Relaxed structures from a DFT study of a Si dangling bond (backed by three O) near the interface of SiO2 on Si0.5Ge0.5(001) strained to Si

They can include metastable forms and reference structures, such as a clean host or a free molecule. Learned potentials proposed many of the starting structures, and made any amorphous part.

A reaction's end (Ge44H7O70Si89, net moment 1 μB), relaxed in r2SCAN:
210
Lattice="10.8886 0 0 0 10.8886 0 0.5626 0.159 30.5215" pbc="T T T"
O 2.86 8.143 0.137
O 8.374 2.649 0.253
Si 4.385 4.131 0.626
Si 1.688 7.068 0.588
Si 3.932 9.303 0.626
Si 1.303 1.217 0.706
Si 9.126 9.083 0.746
Si 7.278 1.523 0.76
Si 9.441 3.765 0.842
Si 7.49 7.329 0.759
Si 2.795 5.381 1.87
Ge 5.614 8.213 1.944
Ge 5.709 2.779 2.04
Si 8.304 5.478 1.995
Ge 0.13 8.213 1.959
Si 2.804 10.861 2
Si 8.272 10.803 2.117
Ge 0.103 2.619 2.176
Ge 4.199 6.75 3.308
Ge 4.209 1.372 3.357
Si 1.529 4.07 3.396
Ge 9.705 6.775 3.427
Si 1.481 9.536 3.426
Si 7.009 4.141 3.466
Si 6.872 9.538 3.485
Ge 9.615 1.249 3.557
Si 2.869 8.162 4.741
Si 2.883 2.751 4.788
Ge 5.551 5.419 4.83
Si 8.3 8.178 4.793
Si 8.314 2.75 4.851
Ge 0.165 5.383 4.851
Ge 0.14 10.794 4.928
Ge 5.524 10.884 4.87
Ge 1.543 1.37 6.223
Ge 6.956 1.382 6.246
Si 4.189 4.071 6.237
Ge 1.562 6.804 6.214
Ge 6.969 6.811 6.222
Si 4.148 9.498 6.218
Si 9.656 4.054 6.255
Si 9.605 9.472 6.272
Si 2.864 5.412 7.641
Si 8.296 5.397 7.619
Ge 0.144 8.158 7.642
Ge 5.572 8.202 7.632
Si 2.834 10.842 7.627
Si 8.284 10.855 7.643
Ge 0.154 2.732 7.664
Ge 5.58 2.762 7.657
Ge 4.175 1.348 9.015
Ge 9.644 6.756 9.031
Si 1.505 9.519 9.047
Ge 9.629 1.339 9.065
Si 1.542 4.072 9.053
Si 6.979 4.086 9.059
Ge 4.2 6.798 9.059
Si 6.943 9.539 9.052
Si 2.883 2.737 10.445
Si 2.851 8.201 10.45
Si 8.296 8.162 10.394
Ge 5.548 10.884 10.448
Si 8.301 2.747 10.471
Ge 5.6 5.411 10.473
Ge 11.029 5.374 10.454
Ge 11.02 10.835 10.478
Ge 1.536 6.774 11.844
Si 9.591 9.474 11.818
Ge 1.556 1.352 11.855
Ge 6.91 1.397 11.874
Si 4.218 4.064 11.867
Si 9.658 4.06 11.883
Ge 7.003 6.81 11.869
Si 4.165 9.565 11.856
Ge 10.957 8.112 13.209
Ge 5.583 8.242 13.2
Si 8.215 10.8 13.174
Ge 11.065 2.723 13.265
Si 2.908 5.409 13.253
Si 8.338 5.411 13.287
Si 2.862 10.883 13.322
Ge 5.559 2.788 13.375
Ge 9.598 1.243 14.504
Ge 4.267 6.846 14.623
Si 1.456 9.438 14.555
Si 1.589 4.073 14.651
Si 7.017 4.144 14.743
Si 6.909 9.537 14.675
Ge 4.17 1.388 14.826
Ge 9.64 6.775 14.759
Si 10.934 10.719 15.86
Si 8.37 2.654 15.969
Si 2.802 8.163 15.966
Ge 11.127 5.382 16.092
Ge 5.818 5.711 16.12
Si 8.267 8.235 16.078
Si 3.023 2.993 16.214
Ge 5.612 10.881 16.188
O 1.084 0.886 16.562
Si 10.079 3.603 17.244
Si 7.313 1.163 17.43
Si 4.236 4.598 17.354
Si 1.832 6.575 17.392
Si 3.975 9.588 17.37
Si 9.44 9.752 17.369
Si 0.807 1.999 17.71
O 2.3 2.652 17.705
Ge 6.952 7.182 17.773
O 3.071 5.63 17.908
O 8.413 10.925 17.917
H 3.056 10.539 18.058
O 5.021 3.964 18.631
H 9.658 3.993 18.601
O 6.815 2.003 18.739
O 1.121 7.207 18.713
O 10.003 8.958 18.692
Si 5.353 8.551 18.898
O 11.225 1.197 19.035
Si 6.332 3.407 19.388
O 7.558 4.478 19.408
Si 10.65 7.669 19.445
O 9.61 6.412 19.469
Si 8.026 6.028 19.65
O 5.949 9.859 19.72
O 4.808 7.522 20.065
Si 10.946 1.25 20.623
O 5.864 3.139 20.895
O 11.063 8.144 20.934
O 9.357 1.204 20.992
O 0.699 2.629 21.138
O 7.756 6.325 21.238
Si 5.657 10.433 21.214
O 0.719 10.79 21.25
O 4.667 0.817 21.26
O 3.277 2.997 21.535
Si 4.733 2.363 21.745
Si 4.606 7.689 21.67
O 7.057 10.927 21.826
O 1.609 5.001 21.899
Si 10.946 9.449 21.884
O 3.08 7.287 22.014
Si 8.612 0.272 22.104
Si 1.79 3.377 22.058
O 4.958 9.229 22.053
O 9.362 9.726 22.119
O 5.569 6.716 22.523
Si 7.061 6.125 22.694
Si 2.359 6.092 22.831
O 7.018 4.567 23.16
O 5.242 2.533 23.276
O 0.784 9.173 23.287
O 8.753 0.972 23.547
H 2.973 0.341 23.609
O 1.483 2.864 23.556
O 3.496 5.244 23.615
O 7.808 6.972 23.859
O 1.386 6.717 23.952
Si 6.233 3.507 24.113
H 1.968 3.229 24.302
Si 0.72 8.092 24.48
O 10.093 7.752 24.855
Si 8.107 1.202 25.001
O 7.232 2.565 24.965
O 5.359 4.364 25.176
Si 3.936 5.116 25.154
Si 8.637 7.219 25.227
O 7.203 10.796 25.415
O 2.764 4.195 25.811
O 4.038 6.564 25.844
O 1.463 8.686 25.765
O 9.339 1.416 26.027
O 8.742 5.803 26.028
O 7.981 8.362 26.179
O 5.463 8.802 26.193
Si 6.895 9.544 26.41
O 2.921 10.776 26.377
O 0.782 2.666 26.661
H 3.053 0.666 26.926
Si 4.56 7.66 26.918
Si 2.188 9.466 26.974
Si 10.178 2.211 27.145
Si 2.057 3.548 27.107
O 9.384 3.59 27.493
Si 8.996 5.17 27.497
O 3.283 8.408 27.576
O 3.157 2.572 27.804
O 5.305 4.153 27.918
O 6.922 10.163 27.916
O 5.436 6.833 28.018
O 1.668 4.739 28.114
O 1.108 9.905 28.102
O 10.222 6.008 28.184
O 5.401 1.447 28.258
O 7.629 5.337 28.342
O 10.381 1.163 28.373
Si 4.596 2.821 28.519
Si 6.043 5.447 28.596
Si 6.175 0.217 28.995
Si 0.609 5.511 29.06
Si 11.021 10.735 29.088
O 9.893 9.729 29.688
O 1.423 6.708 29.779
H 7.75 7.262 29.85
O 5.105 10.206 29.818
O 7.262 0.9 29.97
O 4.411 3.132 30.098
O 10.922 4.454 30.126
H 2.426 2.254 30.202
O 5.762 5.373 30.199
O 0.93 0.302 30.415

A reaction's end (Ge44H7O70Si89, net moment 1 μB), relaxed in r2SCAN:
210
Lattice="10.8886 0 0 0 10.8886 0 0.5626 0.159 30.5215" pbc="T T T"
O 2.863 8.172 0.088
O 8.37 2.678 0.266
Si 4.388 4.105 0.61
Si 1.709 7.083 0.576
Si 3.932 9.32 0.634
Si 1.325 1.284 0.737
Si 9.122 9.095 0.743
Si 7.284 1.56 0.817
Si 7.487 7.355 0.777
Si 9.388 3.808 0.92
Si 2.802 5.38 1.84
Ge 0.127 8.217 1.94
Ge 5.61 8.242 1.948
Si 8.257 5.503 2.044
Si 2.806 10.882 1.995
Ge 5.696 2.797 2.066
Si 8.28 10.806 2.117
Ge 0.089 2.653 2.191
Ge 4.193 6.761 3.296
Ge 4.2 1.383 3.373
Si 1.537 4.09 3.39
Ge 9.697 6.798 3.433
Si 1.479 9.544 3.409
Si 6.984 4.162 3.501
Si 6.879 9.553 3.487
Ge 9.605 1.264 3.566
Si 2.86 8.173 4.721
Si 2.874 2.771 4.785
Ge 0.163 5.393 4.843
Ge 5.528 5.437 4.848
Si 8.298 8.2 4.788
Si 8.3 2.769 4.851
Ge 0.139 10.798 4.919
Ge 5.526 10.889 4.871
Ge 1.542 1.378 6.217
Ge 6.956 1.392 6.248
Si 4.172 4.081 6.244
Ge 1.562 6.816 6.206
Ge 6.972 6.827 6.221
Si 4.141 9.499 6.208
Si 9.652 4.062 6.251
Si 9.599 9.484 6.269
Ge 5.572 2.774 7.649
Si 2.849 5.418 7.638
Si 8.29 5.401 7.608
Ge 5.566 8.213 7.623
Ge 11.027 8.17 7.629
Si 2.83 10.845 7.614
Si 8.277 10.859 7.636
Ge 0.146 2.74 7.653
Ge 4.17 1.353 9.005
Si 1.533 4.077 9.046
Si 6.977 4.092 9.047
Ge 4.191 6.806 9.049
Ge 9.635 6.766 9.018
Si 1.502 9.525 9.034
Si 6.939 9.545 9.044
Ge 9.62 1.347 9.054
Si 2.875 2.742 10.433
Ge 11.02 5.381 10.442
Si 2.844 8.21 10.436
Si 8.29 8.169 10.383
Ge 5.543 10.888 10.437
Si 8.295 2.755 10.458
Ge 5.593 5.413 10.457
Ge 11.012 10.837 10.463
Ge 1.552 1.352 11.84
Ge 1.531 6.78 11.83
Si 9.586 9.478 11.808
Si 4.158 9.569 11.842
Ge 6.911 1.398 11.865
Si 4.213 4.066 11.853
Si 9.65 4.064 11.87
Ge 6.998 6.811 11.854
Ge 11.059 2.727 13.245
Si 2.902 5.411 13.233
Ge 10.952 8.12 13.199
Ge 5.578 8.247 13.182
Si 8.217 10.803 13.17
Si 8.33 5.411 13.271
Si 2.854 10.883 13.308
Ge 5.552 2.789 13.359
Ge 9.605 1.248 14.5
Si 1.449 9.447 14.549
Si 1.582 4.077 14.628
Ge 4.257 6.852 14.605
Si 7.011 4.143 14.727
Ge 9.631 6.777 14.742
Si 6.901 9.539 14.661
Ge 4.163 1.387 14.81
Si 10.927 10.716 15.864
Si 8.359 2.654 15.956
Si 2.795 8.167 15.955
Ge 11.122 5.386 16.07
Ge 5.805 5.708 16.097
Si 8.25 8.23 16.063
Si 3.017 3.001 16.184
Ge 5.605 10.88 16.177
O 1.066 0.845 16.637
Si 10.069 3.611 17.221
Si 4.226 4.599 17.33
Si 7.309 1.156 17.414
Si 1.828 6.571 17.372
Si 3.968 9.589 17.363
Si 9.421 9.739 17.351
Si 0.803 2.025 17.711
O 2.297 2.671 17.683
Ge 6.929 7.177 17.754
O 3.067 5.63 17.902
O 8.409 10.922 17.919
H 3.058 10.533 18.073
O 5.007 3.956 18.615
H 9.659 3.998 18.584
O 6.805 1.989 18.735
O 1.114 7.193 18.705
O 9.992 8.954 18.688
Si 5.333 8.536 18.891
O 0.369 1.32 19.106
Si 6.319 3.398 19.36
O 7.546 4.466 19.403
Si 10.635 7.653 19.415
O 9.595 6.399 19.454
Si 8.006 6.023 19.611
O 5.931 9.833 19.745
O 4.773 7.514 20.07
Si 10.912 1.262 20.664
O 5.849 3.132 20.876
O 11.043 8.114 20.922
O 9.311 1.18 20.987
O 7.734 6.326 21.207
Si 5.614 10.413 21.222
O 0.675 10.773 21.241
O 4.635 0.808 21.277
O 0.625 2.585 21.36
O 3.264 2.997 21.541
Si 4.729 2.359 21.731
Si 4.57 7.675 21.668
Si 10.903 9.424 21.845
O 7.007 10.899 21.871
O 3.048 7.241 22.027
Si 8.572 0.237 22.087
O 1.543 4.939 22.059
O 4.885 9.223 22.066
O 9.319 9.688 22.095
Si 1.811 3.323 22.161
O 5.566 6.74 22.536
Si 7.058 6.137 22.662
Si 2.341 6.074 22.893
O 7.006 4.586 23.156
O 5.254 2.52 23.262
O 0.741 9.175 23.266
O 8.764 0.927 23.537
O 1.846 2.782 23.694
O 3.509 5.263 23.654
O 7.857 6.976 23.812
O 1.388 6.748 24.022
Si 6.234 3.506 24.094
H 1.032 2.685 24.191
Si 0.696 8.129 24.476
O 7.261 2.573 24.933
O 10.086 7.835 24.948
Si 8.14 1.219 24.986
O 5.358 4.324 25.184
Si 3.986 5.161 25.175
Si 8.625 7.221 25.209
O 7.232 10.831 25.471
O 4.245 6.669 25.728
O 1.49 8.826 25.716
O 9.413 1.449 25.962
O 2.802 4.457 26.009
O 8.76 5.81 26
O 7.862 8.316 26.15
O 5.381 9.02 26.362
H 4.146 10.377 26.438
Si 6.938 9.595 26.48
O 0.848 2.674 26.577
O 3.216 10.688 26.596
Si 4.63 7.654 26.936
H 3.198 0.696 27.02
Si 10.235 2.24 27.103
Si 2.105 3.555 27.13
Si 2.159 9.338 27.059
O 9.44 3.607 27.437
Si 9.059 5.188 27.471
O 3.254 8.282 27.568
O 3.245 2.5 27.674
O 5.39 4.128 27.883
O 5.512 6.822 27.996
O 7.049 10.178 27.983
O 10.334 6.004 28.083
O 1.169 10.019 28.079
O 5.439 1.391 28.189
O 10.424 1.197 28.327
O 1.658 4.535 28.311
O 7.701 5.345 28.329
Si 4.665 2.792 28.47
Si 6.113 5.419 28.596
Si 6.225 0.222 29.038
Si 0.624 5.504 29.105
Si 11.031 10.8 29.119
O 1.482 6.724 29.72
O 9.937 9.752 29.661
O 5.122 10.196 29.788
H 7.738 7.26 29.871
O 7.252 0.975 29.996
O 4.457 3.104 30.034
H 2.439 2.323 30.222
O 10.792 4.605 30.199
O 5.787 5.343 30.175
O 0.964 0.375 30.4

A reaction's end (Ge44H7O70Si89, net moment 1 μB), relaxed in r2SCAN:
210
Lattice="10.8886 0 0 0 10.8886 0 0.5626 0.159 30.5215" pbc="T T T"
O 2.861 8.156 0.133
O 8.379 2.663 0.247
Si 4.397 4.152 0.636
Si 1.687 7.084 0.587
Si 3.932 9.319 0.623
Si 1.32 1.236 0.709
Si 9.138 9.104 0.746
Si 7.28 1.54 0.757
Si 9.45 3.777 0.833
Si 7.501 7.347 0.758
Si 2.795 5.394 1.87
Ge 5.619 8.227 1.938
Ge 5.723 2.8 2.047
Si 8.315 5.492 1.991
Ge 0.138 8.232 1.964
Si 2.811 10.874 2.006
Si 8.275 10.82 2.116
Ge 0.104 2.628 2.175
Ge 4.204 6.763 3.305
Ge 4.219 1.387 3.357
Si 1.531 4.08 3.395
Ge 9.713 6.789 3.427
Si 1.49 9.55 3.432
Si 7.024 4.158 3.472
Si 6.877 9.55 3.482
Ge 9.618 1.262 3.558
Si 2.877 8.173 4.744
Si 2.888 2.763 4.788
Ge 5.557 5.432 4.829
Si 8.305 8.189 4.793
Si 8.322 2.762 4.856
Ge 0.171 5.394 4.852
Ge 0.144 10.807 4.93
Ge 5.531 10.896 4.87
Ge 1.55 1.38 6.225
Ge 6.964 1.392 6.248
Si 4.196 4.082 6.236
Ge 1.57 6.813 6.215
Ge 6.974 6.822 6.223
Si 4.155 9.508 6.219
Si 9.665 4.064 6.26
Si 9.611 9.482 6.272
Si 2.871 5.42 7.643
Si 8.301 5.406 7.621
Ge 0.15 8.166 7.642
Ge 5.578 8.211 7.634
Si 2.84 10.851 7.628
Si 8.29 10.863 7.645
Ge 0.162 2.741 7.667
Ge 5.585 2.771 7.658
Ge 4.182 1.355 9.017
Ge 9.65 6.763 9.033
Si 1.511 9.526 9.049
Ge 9.636 1.346 9.067
Si 1.549 4.079 9.056
Si 6.985 4.093 9.061
Ge 4.206 6.806 9.06
Si 6.95 9.546 9.054
Si 2.889 2.743 10.448
Si 8.301 8.168 10.396
Ge 5.553 10.89 10.45
Si 8.307 2.753 10.473
Ge 5.605 5.417 10.474
Ge 11.035 5.38 10.456
Si 2.856 8.207 10.453
Ge 11.026 10.841 10.48
Ge 1.542 6.778 11.848
Si 9.597 9.478 11.82
Ge 1.564 1.356 11.856
Ge 6.916 1.401 11.877
Si 4.223 4.069 11.87
Si 9.665 4.064 11.886
Ge 7.009 6.814 11.871
Si 4.171 9.569 11.859
Ge 10.96 8.113 13.213
Ge 5.589 8.244 13.203
Si 8.221 10.803 13.176
Ge 11.072 2.725 13.268
Si 2.912 5.411 13.258
Si 8.344 5.414 13.289
Si 2.867 10.886 13.325
Ge 5.564 2.792 13.376
Ge 9.607 1.244 14.505
Ge 4.272 6.847 14.627
Si 1.461 9.44 14.557
Si 1.595 4.073 14.658
Si 7.024 4.145 14.745
Si 6.917 9.537 14.676
Ge 4.175 1.392 14.827
Ge 9.645 6.775 14.765
Si 10.938 10.716 15.863
Si 8.379 2.655 15.968
Si 2.806 8.164 15.969
Ge 11.132 5.38 16.099
Ge 5.82 5.706 16.124
Si 8.269 8.233 16.085
Si 3.027 2.991 16.224
Ge 5.62 10.884 16.183
O 1.086 0.883 16.57
Si 10.084 3.6 17.252
Si 7.322 1.161 17.424
Si 4.239 4.596 17.363
Si 1.836 6.575 17.397
Si 3.98 9.598 17.363
Si 9.445 9.748 17.375
Si 0.81 1.992 17.72
O 2.303 2.646 17.715
Ge 6.949 7.178 17.779
O 3.075 5.63 17.914
O 8.418 10.924 17.919
H 3.064 10.548 18.055
O 5.024 3.968 18.646
H 9.656 3.989 18.608
O 6.82 2.005 18.73
O 1.123 7.205 18.72
O 10.006 8.958 18.703
Si 5.342 8.547 18.892
O 11.233 1.183 19.044
Si 6.337 3.401 19.39
O 7.559 4.476 19.426
O 9.609 6.409 19.472
Si 10.65 7.664 19.451
Si 8.025 6.028 19.658
O 5.949 9.838 19.735
O 4.757 7.523 20.044
Si 10.944 1.221 20.63
O 5.877 3.103 20.895
O 11.06 8.127 20.946
O 9.354 1.163 20.993
O 0.692 2.593 21.165
O 7.758 6.333 21.246
Si 5.659 10.4 21.231
O 4.67 0.786 21.294
O 0.726 10.766 21.263
O 3.282 2.969 21.502
Si 4.738 2.343 21.743
Si 4.569 7.663 21.651
O 1.605 4.957 21.901
Si 10.953 9.427 21.901
O 7.059 10.88 21.851
O 3.044 7.269 22.012
Si 8.614 0.247 22.121
Si 1.805 3.338 22.06
O 4.942 9.195 22.06
O 9.374 9.706 22.156
O 5.529 6.665 22.474
Si 7.028 6.109 22.683
Si 2.338 6.063 22.828
O 7.008 4.547 23.135
O 5.221 2.527 23.281
O 0.807 9.148 23.302
H 3.025 10.999 23.51
O 8.755 0.971 23.55
O 1.556 2.801 23.561
O 3.485 5.239 23.619
O 1.335 6.666 23.934
O 7.708 6.962 23.88
Si 6.223 3.503 24.108
H 2 3.211 24.312
Si 0.669 8.037 24.468
O 10.019 7.738 24.764
Si 8.108 1.209 25.004
O 7.224 2.564 24.956
O 5.364 4.376 25.167
Si 3.934 5.116 25.157
Si 8.583 7.212 25.219
H 3.169 10.752 25.44
O 7.201 10.801 25.414
O 2.772 4.188 25.812
O 4.042 6.575 25.831
O 1.371 8.567 25.802
O 9.335 1.435 26.03
O 8.725 5.808 26.029
O 7.959 8.363 26.183
O 5.441 8.832 26.183
O 2.787 10.775 26.323
Si 6.885 9.557 26.415
O 0.768 2.702 26.66
Si 4.55 7.673 26.91
Si 2.133 9.429 26.937
Si 10.175 2.235 27.15
Si 2.05 3.567 27.119
O 9.368 3.606 27.502
Si 8.979 5.186 27.506
O 3.266 8.422 27.551
O 3.128 2.641 27.876
O 5.291 4.18 27.924
O 6.91 10.179 27.917
O 5.428 6.86 28.014
O 1.638 4.801 28.07
O 1.102 9.922 28.076
O 10.191 6.037 28.199
O 5.409 1.479 28.251
O 7.612 5.36 28.346
O 10.379 1.183 28.373
Si 4.587 2.841 28.53
Si 6.027 5.47 28.6
Si 6.164 0.245 28.992
Si 0.595 5.54 29.052
Si 11.037 10.759 29.078
O 9.915 9.753 29.691
O 1.409 6.732 29.782
H 7.763 7.279 29.848
O 5.098 10.23 29.817
O 7.259 0.913 29.971
O 4.455 3.135 30.119
O 10.931 4.465 30.116
H 2.457 2.298 30.236
O 5.75 5.409 30.205
O 0.969 0.326 30.39

A reaction's end (Ge44H7O70Si89, net moment 1 μB), relaxed in r2SCAN:
210
Lattice="10.8886 0 0 0 10.8886 0 0.5626 0.159 30.5215" pbc="T T T"
O 2.858 8.134 0.151
O 8.381 2.648 0.251
Si 4.396 4.136 0.636
Si 1.696 7.055 0.622
Si 3.934 9.299 0.63
Si 1.323 1.223 0.71
Si 9.146 9.087 0.74
Si 7.281 1.526 0.76
Si 9.458 3.756 0.836
Si 7.505 7.333 0.754
Si 2.806 5.372 1.892
Ge 5.624 8.21 1.942
Ge 5.725 2.788 2.048
Si 8.322 5.478 1.986
Ge 0.139 8.218 1.974
Si 2.814 10.86 2.007
Si 8.281 10.804 2.112
Ge 0.107 2.609 2.183
Ge 4.213 6.75 3.316
Ge 4.221 1.376 3.359
Si 1.531 4.061 3.406
Ge 9.711 6.775 3.431
Si 1.493 9.54 3.437
Si 7.029 4.147 3.47
Si 6.881 9.537 3.482
Ge 9.618 1.244 3.563
Si 2.88 8.162 4.747
Si 2.892 2.749 4.795
Ge 5.565 5.419 4.835
Si 8.306 8.178 4.796
Si 8.324 2.751 4.856
Ge 0.172 5.383 4.856
Ge 0.147 10.795 4.935
Ge 5.536 10.885 4.869
Ge 1.55 1.37 6.229
Ge 6.964 1.383 6.249
Si 4.199 4.072 6.239
Ge 1.571 6.804 6.217
Ge 6.977 6.812 6.228
Si 4.159 9.5 6.221
Si 9.665 4.054 6.261
Si 9.613 9.471 6.276
Si 2.873 5.412 7.644
Si 8.303 5.397 7.623
Ge 0.152 8.158 7.644
Ge 5.58 8.204 7.636
Si 2.842 10.843 7.631
Si 8.292 10.855 7.645
Ge 0.163 2.733 7.669
Ge 5.587 2.762 7.66
Ge 4.182 1.349 9.018
Ge 9.652 6.757 9.035
Si 1.512 9.519 9.049
Ge 9.636 1.34 9.067
Si 1.55 4.074 9.057
Si 6.986 4.087 9.062
Ge 4.206 6.8 9.062
Si 6.951 9.541 9.056
Si 2.89 2.738 10.449
Si 8.303 8.163 10.397
Si 8.308 2.748 10.473
Ge 5.606 5.412 10.475
Ge 11.037 5.376 10.457
Si 2.857 8.202 10.453
Ge 11.027 10.836 10.479
Ge 5.555 10.886 10.451
Ge 1.542 6.776 11.847
Si 9.598 9.476 11.82
Ge 1.563 1.353 11.857
Ge 6.916 1.399 11.877
Si 4.224 4.066 11.87
Si 9.665 4.061 11.885
Ge 7.009 6.811 11.87
Si 4.171 9.567 11.858
Ge 10.963 8.114 13.211
Ge 5.588 8.243 13.201
Si 8.22 10.801 13.176
Ge 11.072 2.724 13.266
Si 2.913 5.41 13.255
Si 8.344 5.412 13.287
Si 2.868 10.885 13.324
Ge 5.563 2.79 13.378
Ge 9.605 1.246 14.504
Ge 4.272 6.848 14.625
Si 1.462 9.441 14.558
Si 1.594 4.074 14.653
Si 7.021 4.147 14.745
Si 6.913 9.539 14.675
Ge 4.174 1.39 14.829
Ge 9.644 6.777 14.76
Si 10.938 10.72 15.86
Si 8.374 2.656 15.966
Si 2.808 8.166 15.97
Ge 11.132 5.386 16.091
Ge 5.821 5.713 16.123
Si 8.268 8.235 16.078
Si 3.026 2.995 16.216
Ge 5.616 10.88 16.189
O 1.086 0.884 16.571
Si 10.081 3.608 17.241
Si 7.319 1.163 17.426
Si 4.24 4.599 17.356
Si 1.837 6.576 17.392
Si 3.979 9.591 17.376
Si 9.442 9.752 17.365
Si 0.807 2.005 17.709
O 2.301 2.655 17.708
Ge 6.951 7.188 17.777
O 3.075 5.631 17.911
O 8.417 10.926 17.917
H 3.059 10.545 18.058
O 5.024 3.965 18.634
H 9.661 3.995 18.6
O 6.822 2.006 18.734
O 1.125 7.204 18.716
O 10.007 8.957 18.689
Si 5.354 8.557 18.91
O 11.217 1.214 19.038
Si 6.337 3.406 19.386
O 7.561 4.48 19.41
Si 10.649 7.666 19.439
O 9.61 6.41 19.466
Si 8.025 6.031 19.649
O 5.942 9.867 19.735
O 4.813 7.525 20.077
Si 10.933 1.26 20.624
O 5.873 3.128 20.892
O 11.057 8.144 20.931
O 9.346 1.218 21
O 0.695 2.627 21.157
O 7.755 6.333 21.236
Si 5.646 10.441 21.229
O 0.705 10.797 21.247
O 4.649 0.819 21.278
O 3.28 3.008 21.509
Si 4.734 2.369 21.745
Si 4.611 7.693 21.683
O 7.042 10.95 21.837
O 1.606 5.003 21.893
Si 10.923 9.455 21.866
Si 1.802 3.385 22.044
O 3.081 7.294 22.023
Si 8.6 0.283 22.108
O 4.958 9.231 22.068
O 9.34 9.729 22.097
O 5.574 6.722 22.538
Si 7.069 6.13 22.696
Si 2.349 6.099 22.826
O 7.027 4.573 23.158
O 5.228 2.564 23.273
O 0.754 9.188 23.278
O 8.758 0.962 23.558
O 1.537 2.866 23.558
O 3.476 5.255 23.623
O 1.337 6.716 23.92
O 7.835 6.972 23.854
Si 6.228 3.52 24.113
H 2.246 1.126 24.332
H 1.964 3.315 24.3
Si 0.699 8.097 24.459
O 2.875 0.65 24.889
O 10.089 7.788 24.916
Si 8.095 1.205 25.006
O 7.226 2.57 24.955
H 2.509 10.652 24.959
O 5.368 4.397 25.171
Si 3.93 5.117 25.16
Si 8.623 7.229 25.244
O 7.187 10.8 25.414
O 1.53 8.745 25.688
O 2.765 4.182 25.805
O 4.011 6.574 25.844
O 9.322 1.423 26.037
O 8.742 5.819 26.049
O 7.926 8.361 26.175
O 5.408 8.841 26.218
Si 6.859 9.56 26.416
O 0.759 2.688 26.651
Si 4.536 7.665 26.924
Si 10.166 2.225 27.149
Si 2.046 3.547 27.108
Si 1.665 8.617 27.32
O 9.366 3.599 27.5
Si 8.976 5.176 27.52
O 3.256 8.377 27.617
O 3.116 2.622 27.876
O 5.279 4.162 27.924
O 6.913 10.177 27.919
O 5.437 6.841 28.003
O 1.12 9.992 28.015
O 1.63 4.788 28.055
O 10.176 6.017 28.245
O 5.394 1.459 28.264
O 10.367 1.186 28.385
O 7.604 5.333 28.351
Si 4.574 2.823 28.531
Si 6.019 5.451 28.598
Si 6.16 0.23 28.999
Si 0.6 5.512 29.063
Si 11.038 10.762 29.071
O 9.938 9.727 29.681
O 1.423 6.691 29.815
H 7.76 7.265 29.846
O 5.106 10.203 29.825
O 7.255 0.902 29.976
O 4.444 3.124 30.121
O 10.954 4.421 30.121
H 2.454 2.293 30.243
O 5.74 5.396 30.203
O 0.976 0.314 30.383
